Relaxed crystal structures

Al3C2N (R-3m), relaxed in r2SCAN:
{"group": "R-3m", "cell": {"a": 3.024, "c": 47.629}, "sites": [["Al", "6c", 0, 0, 0.0992], ["Al", "6c", 0, 0, 0.1909], ["Al", "6c", 0, 0, 0.2874], ["C", "6c", 0, 0, 0.3289], ["C", "6c", 0, 0, 0.4524], ["N", "6c", 0, 0, 0.0603]]}

Al3C2N (R-3m), relaxed in r2SCAN:
{"group": "R-3m", "cell": {"a": 3.274, "c": 86.914}, "sites": [["C", "3a", 0, 0, 0], ["C", "3b", 0, 0, 0.5], ["Al", "6c", 0, 0, 0.3447], ["N", "6c", 0, 0, 0.3656], ["Al", "6c", 0, 0, 0.0404], ["C", "6c", 0, 0, 0.0625], ["Al", "6c", 0, 0, 0.4002], ["Al", "6c", 0, 0, 0.0878], ["C", "6c", 0, 0, 0.4251], ["Al", "6c", 0, 0, 0.4474], ["N", "6c", 0, 0, 0.1218], ["Al", "6c", 0, 0, 0.143], ["C", "6c", 0, 0, 0.4848]]}

Al3C2N (R-3m), relaxed in r2SCAN:
{"group": "R-3m", "cell": {"a": 3.341, "c": 81.041}, "sites": [["C", "3a", 0, 0, 0], ["C", "3b", 0, 0, 0.5], ["Al", "6c", 0, 0, 0.3456], ["C", "6c", 0, 0, 0.3693], ["Al", "6c", 0, 0, 0.0396], ["N", "6c", 0, 0, 0.0642], ["Al", "6c", 0, 0, 0.3971], ["Al", "6c", 0, 0, 0.0895], ["N", "6c", 0, 0, 0.4223], ["Al", "6c", 0, 0, 0.4469], ["C", "6c", 0, 0, 0.1173], ["Al", "6c", 0, 0, 0.1412], ["C", "6c", 0, 0, 0.4838]]}

Al3C2N (P63mc), relaxed in r2SCAN:
{"group": "P6_3mc", "cell": {"a": 3.265, "c": 13.872}, "sites": [["C", "2a", 0, 0, 0.0606], ["C", "2a", 0, 0, 0.9322], ["Al", "2b", "1/3", "2/3", 0.0393], ["N", "2b", "1/3", "2/3", 0.2421], ["Al", "2b", "1/3", "2/3", 0.3785], ["Al", "2a", 0, 0, 0.201]]}

Al2CN (R-3m), relaxed in r2SCAN:
{"group": "R-3m", "cell": {"a": 3.352, "c": 25.34}, "sites": [["C", "6c", 0, 0, 0.0355], ["Al", "6c", 0, 0, 0.1256], ["N", "6c", 0, 0, 0.2061], ["Al", "6c", 0, 0, 0.2851]]}

Al3C2N (R-3m), relaxed in r2SCAN:
{"group": "R-3m", "cell": {"a": 3.327, "c": 41.125}, "sites": [["Al", "6c", 0, 0, 0.0936], ["Al", "6c", 0, 0, 0.1922], ["Al", "6c", 0, 0, 0.2942], ["C", "6c", 0, 0, 0.0167], ["C", "6c", 0, 0, 0.2473], ["N", "6c", 0, 0, 0.1422]]}

Al3C2N (P2/m), relaxed in r2SCAN:
{"group": "P2/m", "cell": {"a": 5.672, "b": 3.308, "c": 28.385, "beta": 93.86}, "sites": [["C", "1a", 0, 0, 0], ["C", "1e", 0.5, 0.5, 0], ["C", "1g", 0.5, 0, 0.5], ["C", "1f", 0, 0.5, 0.5], ["Al", "2m", 0.3483, 0, 0.0364], ["C", "2m", 0.3715, 0, 0.1034], ["Al", "2m", 0.0378, 0, 0.1197], ["C", "2m", 0.0538, 0, 0.1899], ["Al", "2m", 0.3967, 0, 0.1949], ["Al", "2m", 0.0868, 0, 0.2663], ["C", "2m", 0.4293, 0, 0.2714], ["Al", "2m", 0.4457, 0, 0.3416], ["C", "2m", 0.1129, 0, 0.3585], ["Al", "2m", 0.1359, 0, 0.4261], ["C", "2m", 0.4834, 0, 0.4536], ["Al", "2n", 0.8409, 0.5, 0.0339], ["N", "2n", 0.8654, 0.5, 0.0989], ["Al", "2n", 0.5421, 0.5, 0.1185], ["N", "2n", 0.5677, 0.5, 0.189], ["Al", "2n", 0.8996, 0.5, 0.1984], ["Al", "2n", 0.5839, 0.5, 0.2631], ["N", "2n", 0.9161, 0.5, 0.2725], ["Al", "2n", 0.9419, 0.5, 0.3431], ["N", "2n", 0.6179, 0.5, 0.3622], ["Al", "2n", 0.6402, 0.5, 0.4276], ["C", "2n", 0.9796, 0.5, 0.4537]]}

Al3C2N (P-6m2), relaxed in r2SCAN:
{"group": "P-6m2", "cell": {"a": 3.302, "c": 21.496}, "sites": [["C", "2h", "1/3", "2/3", 0.0283], ["Al", "2h", "1/3", "2/3", 0.1157], ["C", "2g", 0, 0, 0.1613], ["Al", "2i", "2/3", "1/3", 0.2078], ["C", "2i", "2/3", "1/3", 0.297], ["Al", "2g", 0, 0, 0.3111], ["N", "2g", 0, 0, 0.4046], ["Al", "2i", "2/3", "1/3", 0.4031], ["Al", "1b", 0, 0, 0.5], ["N", "1f", "2/3", "1/3", 0.5]]}

Al3C2N (Cm), relaxed in r2SCAN:
{"group": "Cm", "cell": {"a": 5.681, "b": 9.84, "c": 28.635, "beta": 93.79}, "sites": [["C", "2a", 0, 0, 0], ["C", "4b", 0.0044, 0.3319, 0], ["Al", "2a", 0.3477, 0, 0.0346], ["Al", "4b", 0.3476, 0.3333, 0.0342], ["C", "2a", 0.3697, 0, 0.1005], ["N", "4b", 0.3691, 0.3333, 0.0988], ["Al", "2a", 0.0413, 0, 0.1189], ["Al", "4b", 0.0431, 0.3327, 0.1189], ["N", "2a", 0.0582, 0, 0.1856], ["N", "4b", 0.068, 0.3301, 0.1856], ["Al", "2a", 0.4031, 0, 0.2009], ["Al", "4b", 0.4041, 0.3333, 0.2039], ["N", "2a", 0.4256, 0, 0.2684], ["N", "4b", 0.4262, 0.3333, 0.2702], ["Al", "2a", 0.0998, 0, 0.2869], ["Al", "4b", 0.0978, 0.334, 0.2869], ["N", "2a", 0.1239, 0, 0.3536], ["N", "4b", 0.119, 0.335, 0.3536], ["Al", "2a", 0.4595, 0, 0.3702], ["Al", "4b", 0.4601, 0.3333, 0.3719], ["N", "2a", 0.4825, 0, 0.4395], ["C", "4b", 0.4831, 0.3333, 0.4412], ["Al", "2a", 0.1568, 0, 0.4507], ["Al", "4b", 0.1511, 0.3352, 0.4507], ["Al", "2a", 0.5094, 0, 0.52], ["Al", "4b", 0.5076, 0.3333, 0.5146], ["C", "2a", 0.18, 0, 0.5285], ["C", "4b", 0.1783, 0.3339, 0.5285], ["Al", "2a", 0.1994, 0, 0.5959], ["Al", "4b", 0.2023, 0.3324, 0.5959], ["C", "2a", 0.5437, 0, 0.6228], ["C", "4b", 0.5437, 0.3333, 0.623], ["C", "2a", 0.559, 0, 0.6686], ["C", "4b", 0.5591, 0.3333, 0.6689], ["C", "2a", 0.5745, 0, 0.7147], ["C", "4b", 0.5746, 0.3334, 0.7148], ["Al", "2a", 0.9162, 0, 0.7413], ["Al", "4b", 0.917, 0.3335, 0.7413], ["C", "2a", 0.9391, 0, 0.809], ["C", "4b", 0.9394, 0.3333, 0.809], ["Al", "2a", 0.6098, 0, 0.8211], ["Al", "4b", 0.61, 0.3334, 0.821], ["Al", "2a", 0.9645, 0, 0.8851], ["Al", "4b", 0.9647, 0.3332, 0.8851], ["C", "2a", 0.6352, 0, 0.8977], ["C", "4b", 0.6356, 0.3335, 0.8977], ["Al", "2a", 0.6583, 0, 0.9645], ["Al", "4b", 0.6575, 0.333, 0.9645]]}

Al3C2N (P3m1), relaxed in r2SCAN:
{"group": "P3m1", "cell": {"a": 3.341, "c": 27.031}, "sites": [["C", "1a", 0, 0, 0], ["Al", "1b", "1/3", "2/3", 0.0368], ["C", "1b", "1/3", "2/3", 0.1077], ["Al", "1a", 0, 0, 0.1184], ["N", "1a", 0, 0, 0.192], ["Al", "1b", "1/3", "2/3", 0.1921], ["Al", "1a", 0, 0, 0.2656], ["C", "1b", "1/3", "2/3", 0.2766], ["Al", "1b", "1/3", "2/3", 0.3481], ["C", "1a", 0, 0, 0.376], ["C", "1a", 0, 0, 0.4246], ["C", "1a", 0, 0, 0.4733], ["Al", "1c", "2/3", "1/3", 0.5011], ["C", "1c", "2/3", "1/3", 0.5726], ["Al", "1a", 0, 0, 0.5837], ["N", "1a", 0, 0, 0.6575], ["Al", "1c", "2/3", "1/3", 0.6562], ["Al", "1a", 0, 0, 0.7325], ["N", "1c", "2/3", "1/3", 0.7325], ["N", "1a", 0, 0, 0.8076], ["Al", "1c", "2/3", "1/3", 0.8087], ["Al", "1a", 0, 0, 0.8814], ["C", "1c", "2/3", "1/3", 0.8923], ["Al", "1c", "2/3", "1/3", 0.9632]]}

Al3C2N (P63/mmc), relaxed in r2SCAN:
{"group": "P6_3/mmc", "cell": {"a": 3.341, "c": 54.037}, "sites": [["C", "2a", 0, 0, 0], ["Al", "4f", "1/3", "2/3", 0.0184], ["C", "4f", "1/3", "2/3", 0.0539], ["Al", "4e", 0, 0, 0.0593], ["N", "4e", 0, 0, 0.0963], ["Al", "4f", "1/3", "2/3", 0.0956], ["Al", "4e", 0, 0, 0.1342], ["N", "4f", "1/3", "2/3", 0.1334], ["Al", "4f", "1/3", "2/3", 0.1703], ["C", "4e", 0, 0, 0.1759], ["Al", "4e", 0, 0, 0.2117], ["C", "4f", "1/3", "2/3", 0.2257], ["C", "2c", "1/3", "2/3", 0.25]]}

Al3C2N (P3m1), relaxed in r2SCAN:
{"group": "P3m1", "cell": {"a": 3.278, "c": 85.877}, "sites": [["C", "1a", 0, 0, 0], ["C", "1a", 0, 0, 0.0156], ["Al", "1b", "1/3", "2/3", 0.0232], ["N", "1b", "1/3", "2/3", 0.0454], ["Al", "1a", 0, 0, 0.0516], ["N", "1a", 0, 0, 0.0736], ["Al", "1b", "1/3", "2/3", 0.0798], ["N", "1b", "1/3", "2/3", 0.1018], ["Al", "1a", 0, 0, 0.108], ["N", "1a", 0, 0, 0.1301], ["Al", "1b", "1/3", "2/3", 0.1362], ["N", "1b", "1/3", "2/3", 0.1583], ["Al", "1a", 0, 0, 0.1644], ["N", "1a", 0, 0, 0.1865], ["Al", "1b", "1/3", "2/3", 0.1926], ["N", "1b", "1/3", "2/3", 0.2147], ["Al", "1a", 0, 0, 0.2209], ["N", "1a", 0, 0, 0.2429], ["Al", "1b", "1/3", "2/3", 0.2491], ["N", "1b", "1/3", "2/3", 0.2711], ["Al", "1a", 0, 0, 0.2773], ["N", "1a", 0, 0, 0.2993], ["Al", "1b", "1/3", "2/3", 0.3055], ["N", "1b", "1/3", "2/3", 0.3275], ["Al", "1a", 0, 0, 0.3337], ["N", "1a", 0, 0, 0.3557], ["Al", "1b", "1/3", "2/3", 0.3621], ["C", "1b", "1/3", "2/3", 0.3854], ["Al", "1a", 0, 0, 0.3883], ["Al", "1b", "1/3", "2/3", 0.41], ["C", "1a", 0, 0, 0.4151], ["Al", "1a", 0, 0, 0.4374], ["C", "1b", "1/3", "2/3", 0.4492], ["Al", "1c", "2/3", "1/3", 0.4606], ["C", "1c", "2/3", "1/3", 0.483], ["Al", "1b", "1/3", "2/3", 0.487], ["Al", "1c", "2/3", "1/3", 0.5083], ["C", "1b", "1/3", "2/3", 0.5126], ["Al", "1b", "1/3", "2/3", 0.535], ["C", "1c", "2/3", "1/3", 0.544], ["C", "1c", "2/3", "1/3", 0.5593], ["C", "1c", "2/3", "1/3", 0.5746], ["Al", "1a", 0, 0, 0.5834], ["C", "1a", 0, 0, 0.6059], ["Al", "1c", "2/3", "1/3", 0.6099], ["Al", "1a", 0, 0, 0.6313], ["C", "1c", "2/3", "1/3", 0.6354], ["Al", "1c", "2/3", "1/3", 0.6577], ["C", "1a", 0, 0, 0.6694], ["Al", "1b", "1/3", "2/3", 0.6809], ["C", "1b", "1/3", "2/3", 0.7033], ["Al", "1a", 0, 0, 0.7073], ["Al", "1b", "1/3", "2/3", 0.7286], ["C", "1a", 0, 0, 0.7328], ["Al", "1a", 0, 0, 0.7552], ["C", "1b", "1/3", "2/3", 0.7642], ["C", "1b", "1/3", "2/3", 0.7795], ["C", "1b", "1/3", "2/3", 0.7948], ["Al", "1c", "2/3", "1/3", 0.8036], ["C", "1c", "2/3", "1/3", 0.8261], ["Al", "1b", "1/3", "2/3", 0.8302], ["Al", "1c", "2/3", "1/3", 0.8515], ["C", "1b", "1/3", "2/3", 0.8557], ["Al", "1b", "1/3", "2/3", 0.8779], ["C", "1c", "2/3", "1/3", 0.8897], ["Al", "1a", 0, 0, 0.9012], ["C", "1a", 0, 0, 0.9235], ["Al", "1c", "2/3", "1/3", 0.9275], ["Al", "1a", 0, 0, 0.9488], ["C", "1c", "2/3", "1/3", 0.9531], ["Al", "1c", "2/3", "1/3", 0.9755], ["C", "1a", 0, 0, 0.9848]]}

Al3C2N (P21/m), relaxed in r2SCAN:
{"group": "P2_1/m", "cell": {"a": 5.644, "b": 3.274, "c": 29.008, "beta": 93.9}, "sites": [["Al", "2e", 0.0027, 0.25, 0.2821], ["Al", "2e", 0.0585, 0.25, 0.4264], ["Al", "2e", 0.4412, 0.25, 0.5699], ["Al", "2e", 0.4844, 0.25, 0.7406], ["Al", "2e", 0.5524, 0.25, 0.8815], ["Al", "2e", 0.5927, 0.25, 0.0359], ["Al", "2e", 0.6526, 0.25, 0.1806], ["Al", "2e", 0.687, 0.25, 0.3462], ["Al", "2e", 0.7915, 0.25, 0.6559], ["Al", "2e", 0.8602, 0.25, 0.7968], ["Al", "2e", 0.9027, 0.25, 0.967], ["Al", "2e", 0.9685, 0.25, 0.1166], ["C", "2e", 0.0369, 0.25, 0.3603], ["C", "2e", 0.2485, 0.25, 0.0003], ["C", "2e", 0.5183, 0.25, 0.8106], ["C", "2e", 0.6188, 0.25, 0.1019], ["C", "2e", 0.7344, 0.25, 0.4545], ["C", "2e", 0.7516, 0.25, 0.5], ["C", "2e", 0.7667, 0.25, 0.5452], ["C", "2e", 0.8262, 0.25, 0.7268], ["N", "2e", 0.4619, 0.25, 0.6336], ["N", "2e", 0.6683, 0.25, 0.2805], ["N", "2e", 0.8824, 0.25, 0.9036], ["N", "2e", 0.9868, 0.25, 0.1821]]}
